Relaxed crystal structures

MnInAlS4 (I-4), relaxed in r2SCAN+rVV10:
{"group": "I-4", "cell": {"a": 5.403, "c": 10.892}, "sites": [["Mn", "2a", 0, 0, 0], ["In", "2c", 0, 0.5, 0.25], ["Al", "2b", 0, 0, 0.5], ["S", "8g", 0.22, 0.2553, 0.6232]]}

MnInAlS4 (R3m), relaxed in r2SCAN+rVV10:
{"group": "R3m", "cell": {"a": 3.769, "c": 37.371}, "sites": [["Mn", "3a", 0, 0, 0], ["In", "3a", 0, 0, 0.7659], ["Al", "3a", 0, 0, 0.2395], ["S", "3a", 0, 0, 0.7022], ["S", "3a", 0, 0, 0.1314], ["S", "3a", 0, 0, 0.2976], ["S", "3a", 0, 0, 0.882]]}

CuMnInSe3 (P-4), relaxed in r2SCAN+rVV10:
{"group": "P-4", "cell": {"a": 5.779, "c": 17.445}, "sites": [["Mn", "1a", 0, 0, 0], ["Mn", "1c", 0.5, 0.5, 0], ["Mn", "2g", 0, 0.5, 0.4998], ["Cu", "2g", 0, 0.5, 0.1671], ["In", "2g", 0, 0.5, 0.8329], ["Cu", "2e", 0, 0, 0.3329], ["In", "2f", 0.5, 0.5, 0.3328], ["Se", "4h", 0.2359, 0.2643, 0.0838], ["Se", "4h", 0.2199, 0.75, 0.25], ["Se", "4h", 0.2364, 0.2356, 0.4162]]}

Mn2In2O7 (Fd-3m), relaxed in r2SCAN+rVV10:
{"group": "Fd-3m", "origin": 2, "cell": {"a": 9.694}, "sites": [["Mn", "16c", 0, 0, 0], ["In", "16d", 0.5, 0.5, 0.5], ["O", "8b", 0.375, 0.375, 0.375], ["O", "48f", 0.3303, 0.125, 0.125]]}

MnIn2F6 (P-1), relaxed in r2SCAN+rVV10:
{"group": "P-1", "cell": {"a": 4.76, "b": 4.952, "c": 5.683, "alpha": 111.53, "beta": 101.72, "gamma": 90.02}, "sites": [["Mn", "1a", 0, 0, 0], ["In", "2i", 0.4232, 0.3772, 0.6549], ["F", "2i", 0.057, 0.5972, 0.7655], ["F", "2i", 0.2349, 0.9522, 0.3494], ["F", "2i", 0.3664, 0.2362, 0.9512]]}

MnIn2F6 (Imma), relaxed in r2SCAN+rVV10:
{"group": "Imma", "cell": {"a": 7.774, "b": 7.535, "c": 11.225}, "sites": [["Mn", "4a", 0, 0, 0], ["In", "4c", 0.25, 0.25, 0.25], ["In", "4e", 0, 0.25, 0.7246], ["F", "4e", 0, 0.25, 0.9275], ["F", "4e", 0, 0.25, 0.3197], ["F", "16j", 0.1815, 0.0471, 0.1351]]}

MnIn2F6 (P-1), relaxed in HSE06+D3:
{"group": "P-1", "cell": {"a": 4.854, "b": 4.939, "c": 5.651, "alpha": 110.87, "beta": 101.6, "gamma": 90.15}, "sites": [["Mn", "1a", 0, 0, 0], ["In", "2i", 0.4155, 0.3761, 0.6517], ["F", "2i", 0.0638, 0.6034, 0.7628], ["F", "2i", 0.241, 0.9533, 0.3494], ["F", "2i", 0.3608, 0.2396, 0.9509]]}

MnIn2F6 (Imma), relaxed in HSE06+D3:
{"group": "Imma", "cell": {"a": 7.873, "b": 7.601, "c": 10.902}, "sites": [["Mn", "4a", 0, 0, 0], ["In", "4c", 0.25, 0.25, 0.25], ["In", "4e", 0, 0.25, 0.6908], ["F", "4e", 0, 0.25, 0.9198], ["F", "4e", 0, 0.25, 0.3178], ["F", "16j", 0.1903, 0.0509, 0.1303]]}

NiMnIn2O6 (P21/c), relaxed in r2SCAN+rVV10:
{"group": "P2_1/c", "cell": {"a": 5.114, "b": 5.327, "c": 9.086, "beta": 124.18}, "sites": [["Ni", "2a", 0, 0, 0], ["Mn", "2d", 0.5, 0, 0.5], ["In", "4e", 0.2263, 0.0641, 0.7483], ["O", "4e", 0.1401, 0.1895, 0.4376], ["O", "4e", 0.2474, 0.7056, 0.4302], ["O", "4e", 0.385, 0.0546, 0.2606]]}
